Relaxed structures: P63/mmc AgCoO2(10-14) on Pnnm RuAs2(010)

1 cell of AgCoO2(10-14) on 3 of RuAs2(010), with [1-210] along [001]; the film is strained by +4.9% and +3.5% in the plane and −4.5% along its normal. The learned potential PET-MAD placed the film on the substrate, for up to three pairs of terminations. DFT then relaxed up to 6 Å on each side of the interface, with the rest of the substrate held and the rest of the film rigid, and the same atoms of each slab alone.

The interface (24 Ag, 48 As, 24 Co, 48 O and 24 Ru atoms), relaxed in r2SCAN+rVV10:
168
Lattice="2.9917 0 0 0 16.2823 0 0 0 60.48" pbc="T T F"
As 0.002 4.524 6.922
As 0.002 9.951 6.922
As 0.002 15.379 6.922
Ru 1.497 2.789 7.866
Ru 1.497 8.216 7.866
Ru 1.497 13.643 7.866
As 0.007 0.959 8.579
As 0.007 6.386 8.579
As 0.007 11.814 8.579
As 1.502 3.649 10.047
As 1.502 9.077 10.047
As 1.502 14.504 10.047
Ru 0.006 0.01 10.861
Ru 0.006 5.437 10.861
Ru 0.006 10.864 10.861
As 1.502 1.773 11.69
As 1.502 7.2 11.69
As 1.502 12.628 11.69
As 0 4.502 13.12
As 0 9.93 13.12
As 0 15.357 13.12
Ru 1.496 2.714 13.947
Ru 1.496 8.141 13.947
Ru 1.496 13.569 13.947
As 0 0.925 14.774
As 0 6.353 14.774
As 0 11.78 14.774
As 1.496 3.639 16.216
As 1.496 9.066 16.216
As 1.496 14.494 16.216
Ru 0 0 17.043
Ru 0 5.427 17.043
Ru 0 10.855 17.043
As 1.496 1.789 17.87
As 1.496 7.216 17.87
As 1.496 12.643 17.87
As 0 4.502 19.313
As 0 9.93 19.313
As 0 15.357 19.313
Ru 1.496 2.714 20.14
Ru 1.496 8.141 20.14
Ru 1.496 13.569 20.14
As 0 0.925 20.966
As 0 6.353 20.966
As 0 11.78 20.966
As 1.496 3.639 22.409
As 1.496 9.066 22.409
As 1.496 14.494 22.409
Ru 0 0 23.236
Ru 0 5.427 23.236
Ru 0 10.855 23.236
As 1.496 1.789 24.063
As 1.496 7.216 24.063
As 1.496 12.643 24.063
As 2.991 4.503 25.514
As 2.991 9.948 25.526
As 2.991 15.334 25.467
Ru 1.495 2.728 26.337
Ru 1.495 13.57 26.273
Ru 1.495 8.163 26.382
As 2.99 0.926 27.095
As 2.99 6.377 27.184
As 2.99 11.804 27.175
As 1.494 14.495 28.488
As 1.494 3.677 28.621
As 1.494 9.18 28.66
Ru 2.99 0.029 29.262
Ru 2.99 5.504 29.361
Ru 2.989 10.971 29.447
As 1.493 1.756 30.184
As 1.494 7.229 30.32
As 1.493 12.832 30.275
O 2.987 10.139 31.32
Ag 1.493 15.137 31.493
Co 1.492 2.044 32.444
O 2.988 3.256 32.427
Co 1.491 10.125 32.444
O 2.988 0.758 32.562
Ag 1.492 6.324 32.657
O 1.491 11.843 33.034
O 2.987 9.894 33.66
Ag 2.988 15.312 33.784
Co 2.988 3.638 34.244
O 1.492 4.87 34.211
Co 2.987 11.72 34.228
O 1.492 2.415 34.326
Ag 2.987 8.106 34.732
O 2.986 13.526 34.844
Ag 1.492 0.675 35.505
O 1.491 11.567 35.461
O 2.987 6.475 36.024
O 2.988 4.029 36.11
Co 1.492 5.25 36.061
Co 1.49 13.369 36.058
Ag 1.491 9.811 36.626
O 1.49 15.186 36.67
Ag 2.99 2.272 37.283
O 2.986 13.207 37.266
O 1.492 5.63 37.912
Co 2.987 6.867 37.886
O 1.49 8.102 37.861
Co 2.986 15.008 37.885
O 2.986 0.526 38.506
Ag 2.989 11.46 38.481
Ag 1.494 3.878 39.118
O 1.49 14.813 39.1
Co 1.49 0.331 39.72
O 2.987 7.237 39.746
Co 1.491 8.473 39.721
O 2.986 9.708 39.696
O 1.49 2.132 40.341
Ag 1.493 13.067 40.316
O 2.986 0.137 40.935
Ag 2.99 5.484 40.953
O 1.49 11.315 41.531
Co 2.986 1.938 41.555
O 1.492 8.843 41.581
Co 2.987 10.079 41.556
O 2.986 3.738 42.176
Ag 2.989 14.673 42.151
O 1.49 1.743 42.77
Ag 1.494 7.09 42.788
Co 1.49 3.544 43.39
O 2.987 10.449 43.416
Co 1.491 11.685 43.391
O 2.986 12.921 43.366
O 1.49 5.344 44.011
Ag 1.493 16.279 43.985
O 2.986 3.349 44.605
Ag 2.99 8.696 44.622
Co 2.986 5.15 45.225
Co 2.987 13.291 45.226
O 1.49 14.527 45.201
O 1.492 12.055 45.251
Ag 2.989 1.603 45.82
O 2.986 6.95 45.846
O 1.49 4.955 46.44
Ag 1.494 10.302 46.457
O 2.986 16.133 47.036
Co 1.49 6.756 47.06
O 2.987 13.661 47.086
Co 1.491 14.897 47.061
Ag 1.493 3.209 47.655
O 1.49 8.556 47.681
O 2.986 6.57 48.269
Ag 2.988 11.937 48.289
O 1.49 1.45 48.838
Co 2.985 0.232 48.889
Co 2.984 8.367 48.892
O 1.492 15.281 48.918
Ag 2.987 4.88 49.501
O 2.986 10.175 49.473
O 1.49 8.187 50.114
Ag 1.494 13.581 50.149
O 2.986 3.081 50.628
O 2.986 0.652 50.733
Co 1.488 1.858 50.707
Co 1.489 10.019 50.68
O 1.49 11.812 51.27
Ag 1.492 6.496 51.422
O 2.985 9.896 51.881
Ag 2.989 15.11 51.999
Co 2.984 3.54 52.393
O 1.487 4.692 52.442
O 1.488 2.342 52.492
Co 2.986 11.6 52.541
Ag 2.989 8.117 53.174
O 1.489 11.565 53.581

The strained slab of P63/mmc AgCoO2(10-14) alone (24 Ag, 24 Co and 48 O atoms), relaxed in r2SCAN+rVV10:
96
Lattice="2.9917 0 0 0 16.2823 0 0 0 35.84" pbc="T T F"
O 2.986 10.225 6.819
Ag 1.489 13.72 7.266
O 2.987 0.846 7.947
O 2.987 3.223 7.889
Co 1.491 10.196 7.871
Co 1.491 2.01 8.014
Ag 1.489 6.714 8.405
O 1.49 11.924 8.514
Ag 2.986 15.355 9
O 2.986 10.001 9.151
Co 2.987 3.685 9.688
O 1.491 4.902 9.661
Co 2.986 11.802 9.716
O 1.491 2.458 9.776
Ag 2.986 8.249 10.265
O 2.986 13.639 10.27
Ag 1.49 0.666 10.898
O 1.49 11.653 10.927
Co 1.491 5.311 11.502
O 2.987 6.539 11.471
Co 1.49 13.458 11.497
O 2.987 4.092 11.56
Ag 1.491 9.896 12.105
O 1.49 15.251 12.12
Ag 2.989 2.335 12.729
O 2.986 13.27 12.712
Co 2.987 6.93 13.332
O 1.49 8.165 13.307
Co 2.986 15.071 13.331
O 1.492 5.694 13.358
Ag 2.989 11.524 13.927
O 2.986 0.589 13.953
O 1.49 14.877 14.547
Ag 1.494 3.941 14.564
O 2.986 9.771 15.142
Co 1.49 0.395 15.166
O 2.987 7.3 15.193
Co 1.491 8.536 15.167
O 1.49 2.195 15.788
Ag 1.493 13.13 15.762
O 2.986 0.2 16.381
Ag 2.989 5.547 16.399
Co 2.986 2.001 17.001
O 1.492 8.906 17.028
Co 2.987 10.142 17.002
O 1.49 11.378 16.977
O 2.986 3.801 17.622
Ag 2.989 14.736 17.597
O 1.49 1.806 18.216
Ag 1.494 7.153 18.234
Co 1.49 3.607 18.836
Co 1.491 11.748 18.837
O 2.986 12.984 18.812
O 2.987 10.512 18.863
Ag 1.493 0.06 19.432
O 1.49 5.407 19.457
O 2.986 3.413 20.051
Ag 2.989 8.759 20.069
O 1.49 14.59 20.647
Co 2.986 5.213 20.671
O 1.492 12.118 20.697
Co 2.987 13.354 20.672
Ag 2.989 1.666 21.267
O 2.986 7.013 21.292
O 1.49 5.019 21.886
Ag 1.494 10.365 21.904
Co 1.49 6.819 22.506
O 2.987 13.724 22.532
Co 1.491 14.96 22.507
O 2.986 16.196 22.482
Ag 1.493 3.272 23.102
O 1.49 8.619 23.127
O 2.986 6.633 23.715
Ag 2.988 12 23.735
Co 2.985 0.295 24.336
O 1.49 1.513 24.284
Co 2.984 8.43 24.338
O 1.492 15.344 24.364
Ag 2.987 4.944 24.947
O 2.986 10.239 24.92
O 1.49 8.25 25.56
Ag 1.493 13.644 25.595
O 2.985 3.144 26.075
Co 1.489 10.082 26.126
O 2.986 0.715 26.179
Co 1.488 1.921 26.153
O 1.49 11.875 26.716
Ag 1.492 6.559 26.868
O 2.985 9.959 27.327
Ag 2.989 15.173 27.445
Co 2.984 3.603 27.839
O 1.488 2.405 27.939
O 1.487 4.756 27.888
Co 2.986 11.663 27.987
Ag 2.988 8.18 28.621
O 1.489 11.628 29.027

The interface (24 Ag, 48 As, 24 Co, 48 O and 24 Ru atoms), relaxed in r2SCAN+rVV10:
168
Lattice="2.9917 0 0 0 16.2823 0 0 0 60.48" pbc="T T F"
As 0.002 4.524 7.112
As 0.002 9.951 7.112
As 0.002 15.379 7.112
Ru 1.497 2.789 8.056
Ru 1.497 8.216 8.056
Ru 1.497 13.643 8.056
As 0.007 0.959 8.769
As 0.007 6.386 8.769
As 0.007 11.814 8.769
As 1.502 3.649 10.237
As 1.502 9.077 10.237
As 1.502 14.504 10.237
Ru 0.006 0.01 11.051
Ru 0.006 5.437 11.051
Ru 0.006 10.864 11.051
As 1.502 1.773 11.88
As 1.502 7.2 11.88
As 1.502 12.628 11.88
As 0 4.502 13.31
As 0 9.93 13.31
As 0 15.357 13.31
Ru 1.496 2.714 14.137
Ru 1.496 8.141 14.137
Ru 1.496 13.569 14.137
As 0 0.925 14.964
As 0 6.353 14.964
As 0 11.78 14.964
As 1.496 3.639 16.406
As 1.496 9.066 16.406
As 1.496 14.494 16.406
Ru 0 0 17.233
Ru 0 5.427 17.233
Ru 0 10.855 17.233
As 1.496 1.789 18.06
As 1.496 7.216 18.06
As 1.496 12.643 18.06
As 0 4.502 19.503
As 0 9.93 19.503
As 0 15.357 19.503
Ru 1.496 2.714 20.329
Ru 1.496 8.141 20.329
Ru 1.496 13.569 20.329
As 0 0.925 21.156
As 0 6.353 21.156
As 0 11.78 21.156
As 1.496 3.639 22.599
As 1.496 9.066 22.599
As 1.496 14.494 22.599
Ru 0 0 23.426
Ru 0 5.427 23.426
Ru 0 10.855 23.426
As 1.496 1.789 24.253
As 1.496 7.216 24.253
As 1.496 12.643 24.253
As 0.002 4.491 25.719
As 0.002 9.91 25.674
As 0.001 15.39 25.694
Ru 1.497 2.724 26.55
Ru 1.497 8.136 26.509
Ru 1.497 13.589 26.485
As 0.002 11.81 27.312
As 0.002 0.953 27.388
As 2.991 6.311 27.399
As 1.501 9.219 28.652
As 1.5 14.546 28.675
As 1.496 3.577 28.905
Ru 0.005 10.951 29.553
Ru 0.004 16.252 29.601
Ru 2.987 5.414 29.733
As 1.495 7.345 30.222
As 1.502 12.749 30.383
As 1.499 1.714 30.619
O 0.009 15.023 31.204
O 0.026 4.73 31.842
Ag 0.012 9.2 31.774
Co 1.526 5.879 32.207
Co 1.506 14.446 32.183
O 0.024 7.054 32.433
Ag 1.509 11.295 32.543
Ag 0.019 2.745 33.04
O 1.507 16.064 33.031
O 0.01 13.966 33.377
O 1.516 6.134 34.123
O 1.516 8.643 34.115
Co 0.012 15.762 34.144
Co 0.021 7.42 34.204
O 0.013 1.266 34.724
Ag 0.013 12.208 34.679
Ag 1.512 4.395 35.226
O 1.508 15.514 35.358
Co 1.509 1.048 35.928
Co 1.514 9.164 35.917
O 0.018 10.414 35.871
O 0.018 7.938 36.026
O 1.51 2.82 36.546
Ag 1.51 13.772 36.54
O 0.014 0.844 37.13
Ag 0.017 6.191 37.147
Co 0.014 2.644 37.749
O 1.51 12.021 37.725
O 1.511 9.549 37.776
Co 0.015 10.786 37.75
Ag 0.017 15.379 38.345
O 0.013 4.445 38.371
O 1.51 2.45 38.965
Ag 1.513 7.797 38.982
Co 1.51 4.25 39.584
O 0.015 11.155 39.611
Co 1.51 12.392 39.585
O 0.014 13.627 39.56
Ag 1.513 0.703 40.18
O 1.509 6.051 40.206
O 0.014 4.056 40.8
Ag 0.017 9.403 40.817
Co 0.014 5.856 41.419
O 1.511 12.762 41.446
Co 0.015 13.998 41.42
O 1.51 15.233 41.395
Ag 0.017 2.309 42.015
O 0.013 7.657 42.041
O 1.51 5.662 42.635
Ag 1.513 11.009 42.652
O 0.014 0.557 43.23
Co 1.51 7.463 43.254
O 0.015 14.368 43.281
Co 1.51 15.604 43.255
Ag 1.513 3.915 43.85
O 1.509 9.263 43.875
O 0.014 7.268 44.47
Ag 0.017 12.615 44.487
Co 0.015 0.928 45.09
O 1.51 2.163 45.065
Co 0.014 9.069 45.089
O 1.511 15.974 45.116
Ag 0.017 5.521 45.685
O 0.013 10.869 45.71
O 1.51 8.874 46.304
Ag 1.513 14.221 46.322
Co 1.51 2.534 46.925
O 0.014 3.769 46.9
Co 1.51 10.675 46.924
O 0.015 1.298 46.95
Ag 1.513 7.128 47.52
O 1.509 12.475 47.545
O 0.014 10.492 48.118
Ag 2.979 15.872 48.209
Co 0.048 4.161 48.74
O 1.547 5.377 48.652
O 1.548 2.941 48.79
Co 2.981 12.273 48.753
O 2.954 14.052 49.329
Ag 0.04 8.822 49.359
O 1.478 12.069 49.973
Ag 1.673 1.396 50.22
O 0.079 4.64 50.548
Co 1.569 5.827 50.504
O 0.079 7.041 50.475
Co 1.444 13.887 50.544
O 1.404 15.681 51.082
Ag 1.533 10.38 51.252
O 2.92 13.801 51.738
O 1.586 6.194 52.345
Co 0.076 7.444 52.253
O 1.572 8.594 52.316
Co 2.877 15.502 52.339
Ag 2.434 3.741 52.478
Ag 0.987 1.592 53.162
O 1.39 15.738 53.409

The strained slab of P63/mmc AgCoO2(10-14) alone (24 Ag, 24 Co and 48 O atoms), relaxed in r2SCAN+rVV10:
96
Lattice="2.9917 0 0 0 16.2823 0 0 0 35.84" pbc="T T F"
O 0.032 14.32 6.805
Ag 0.028 12.131 6.882
Co 1.528 14.287 7.904
O 0.035 4.755 8.046
O 0.035 7.109 7.982
Co 1.53 5.915 8.092
Ag 1.523 10.329 8.257
O 1.528 15.956 8.59
Ag 0.034 2.951 9.068
O 0.032 13.972 9.138
O 1.53 8.78 9.742
Co 0.035 7.576 9.779
Co 0.033 15.769 9.754
O 1.53 6.356 9.856
Ag 0.033 12.116 10.195
O 0.033 1.279 10.353
Ag 1.53 4.551 10.957
O 1.529 15.566 10.975
O 0.034 10.452 11.523
Co 1.529 1.084 11.568
O 0.034 7.997 11.634
Co 1.53 9.22 11.571
Ag 1.529 13.783 12.123
O 1.529 2.868 12.194
O 0.033 0.891 12.773
Ag 0.036 6.237 12.79
Co 0.033 2.691 13.393
O 1.53 9.596 13.419
Co 0.034 10.833 13.393
O 1.529 12.068 13.368
O 0.032 4.492 14.014
Ag 0.036 15.426 13.988
O 1.529 2.497 14.608
Ag 1.532 7.844 14.625
Co 1.529 4.297 15.227
Co 1.529 12.439 15.229
O 0.033 13.674 15.203
O 0.034 11.202 15.254
Ag 1.532 0.75 15.823
O 1.528 6.098 15.849
O 0.033 4.103 16.443
Ag 0.036 9.45 16.46
O 1.529 15.28 17.038
Co 0.033 5.903 17.062
O 1.53 12.809 17.089
Co 0.034 14.045 17.063
Ag 0.036 2.356 17.658
O 0.032 7.704 17.684
O 1.529 5.709 18.278
Ag 1.532 11.056 18.295
O 0.033 0.604 18.873
Co 1.529 7.509 18.897
O 0.034 14.415 18.924
Co 1.529 15.651 18.898
Ag 1.532 3.962 19.493
O 1.528 9.31 19.518
O 0.033 7.315 20.113
Ag 0.036 12.662 20.13
Co 0.034 0.975 20.733
O 1.529 2.21 20.708
Co 0.033 9.116 20.732
O 1.53 16.021 20.759
Ag 0.036 5.568 21.328
O 0.032 10.916 21.353
O 1.529 8.921 21.948
Ag 1.532 14.268 21.965
O 0.033 3.816 22.543
O 0.034 1.345 22.593
Co 1.529 2.581 22.568
Co 1.529 10.722 22.567
Ag 1.532 7.174 23.163
O 1.528 12.522 23.188
O 0.033 10.538 23.761
Ag 0.007 15.919 23.852
O 1.566 5.423 24.295
O 1.567 2.988 24.433
Co 0.067 4.208 24.383
Co 0.009 12.319 24.396
Ag 0.059 8.868 25.002
O 2.973 14.099 24.972
O 1.497 12.116 25.616
Ag 1.692 1.443 25.863
Co 1.588 5.874 26.147
O 0.098 7.088 26.118
O 0.098 4.687 26.191
Co 1.463 13.934 26.187
O 1.423 15.728 26.725
Ag 1.552 10.426 26.895
O 2.939 13.848 27.381
Co 0.095 7.491 27.896
O 1.605 6.241 27.988
O 1.591 8.641 27.959
Co 2.896 15.549 27.982
Ag 2.453 3.788 28.121
Ag 1.006 1.639 28.805
O 1.409 15.785 29.052
